Relaxed surfaces of LaCu2Ge2 (I4/mmm)

Miller indices refer to the conventional cell with roughly a = 4.2 Å, c = 10.2 Å. A slab's termination, or an adsorbate's site, needn't be the most stable one. Unless it was free, the lattice is the bulk crystal's, which may come from another functional.

A (103) slab (6 Cu, 6 Ge and 3 La atoms), relaxed in RPBE:
15
Lattice="4.2828 0 0 -2.1414 8.2464 0 0 0 22.3532" pbc="T T F"
Cu 2.141 1.639 8.221
Ge 0 7.407 8.259
Ge 0 2.777 8.564
La 2.141 5.163 8.625
Cu 0 0.261 8.807
Cu 0 6.469 10.621
Ge 0 3.973 10.907
La 2.141 1.574 11.177
Ge 2.141 7.421 11.446
Cu 2.141 4.925 11.732
Cu 0 2.887 13.546
La 0 6.23 13.729
Ge 0 0.37 13.79
Cu 2.141 1.508 14.132
Ge 2.141 3.987 14.094

A (103) slab with N added as an adsorbate (12 Cu, 12 Ge, 6 La and 1 N atoms), relaxed in RPBE with the first 16 atoms held:
31
Lattice="2.1414 8.2464 0 -8.5655 0 0 0 0 22.3532" pbc="T T F"
Cu -6.424 1.639 6.971
Cu -2.141 1.639 6.971
Ge -4.283 7.407 7.009
Ge 0 7.407 7.009
Ge -4.283 2.777 7.314
Ge 0 2.777 7.314
La -6.424 5.163 7.375
La -2.141 5.163 7.375
Cu -4.283 0.261 7.557
Cu 0 0.261 7.557
Cu -4.283 6.469 9.371
Cu 0 6.469 9.371
Ge -4.283 3.973 9.657
Ge 0 3.973 9.657
La -6.424 1.574 9.927
La -2.141 1.574 9.927
Ge -6.422 7.413 10.123
Ge -2.144 7.349 10.22
Cu -6.423 4.899 10.447
Cu -2.139 4.873 10.608
Cu -0.079 3.144 12.05
Cu -4.232 3.077 12.075
Ge -0.021 0.671 12.269
Ge -4.258 0.571 12.403
Ge -6.428 3.969 12.846
La -4.435 6.386 12.758
La 0.142 6.388 12.762
Cu -2.146 1.736 12.911
Cu -6.417 1.552 12.961
Ge -2.159 4.187 13.033
N -6.431 5.657 13.662

A (103) slab with N added as an adsorbate (12 Cu, 12 Ge, 6 La and 1 N atoms), relaxed in RPBE with the first 16 atoms held:
31
Lattice="2.1414 8.2464 0 -8.5655 0 0 0 0 22.3532" pbc="T T F"
Cu -6.424 1.639 6.971
Cu -2.141 1.639 6.971
Ge -4.283 7.407 7.009
Ge 0 7.407 7.009
Ge -4.283 2.777 7.314
Ge 0 2.777 7.314
La -6.424 5.163 7.375
La -2.141 5.163 7.375
Cu -4.283 0.261 7.557
Cu 0 0.261 7.557
Cu -4.283 6.469 9.371
Cu 0 6.469 9.371
Ge -4.283 3.973 9.657
Ge 0 3.973 9.657
La -6.424 1.574 9.927
La -2.141 1.574 9.927
Ge -2.14 7.486 9.959
Ge -6.421 7.342 10.214
Cu -2.14 5.022 10.428
Cu -6.425 4.841 10.628
Cu 0.064 3.104 12.157
Cu -4.362 3.183 12.186
Ge -4.294 0.677 12.336
Ge 0.031 0.551 12.394
Ge -2.131 4.044 12.7
La -4.136 6.484 12.712
La -0.147 6.485 12.695
Cu -2.089 1.657 12.808
Cu -6.449 1.76 12.86
Ge -6.443 4.194 13.086
N -2.146 7.365 13.412

A (103) slab (12 Cu, 12 Ge and 6 La atoms), relaxed in RPBE with the first 16 atoms held:
30
Lattice="2.1414 8.2464 0 -8.5655 0 0 0 0 22.3532" pbc="T T F"
Cu -6.424 1.639 6.971
Cu -2.141 1.639 6.971
Ge -4.283 7.407 7.009
Ge 0 7.407 7.009
Ge -4.283 2.777 7.314
Ge 0 2.777 7.314
La -6.424 5.163 7.375
La -2.141 5.163 7.375
Cu -4.283 0.261 7.557
Cu 0 0.261 7.557
Cu -4.283 6.469 9.371
Cu 0 6.469 9.371
Ge -4.283 3.973 9.657
Ge 0 3.973 9.657
La -6.424 1.574 9.927
La -2.141 1.574 9.927
Ge -6.425 7.409 10.196
Ge -2.142 7.409 10.196
Cu -6.423 4.915 10.474
Cu -2.14 4.914 10.475
Cu -4.29 2.886 12.28
Cu -0.007 2.886 12.279
Ge -4.289 0.369 12.532
Ge -0.006 0.369 12.532
La -4.287 6.23 12.476
La -0.004 6.23 12.476
Ge -6.431 3.983 12.836
Ge -2.148 3.983 12.837
Cu -6.43 1.503 12.882
Cu -2.147 1.503 12.882
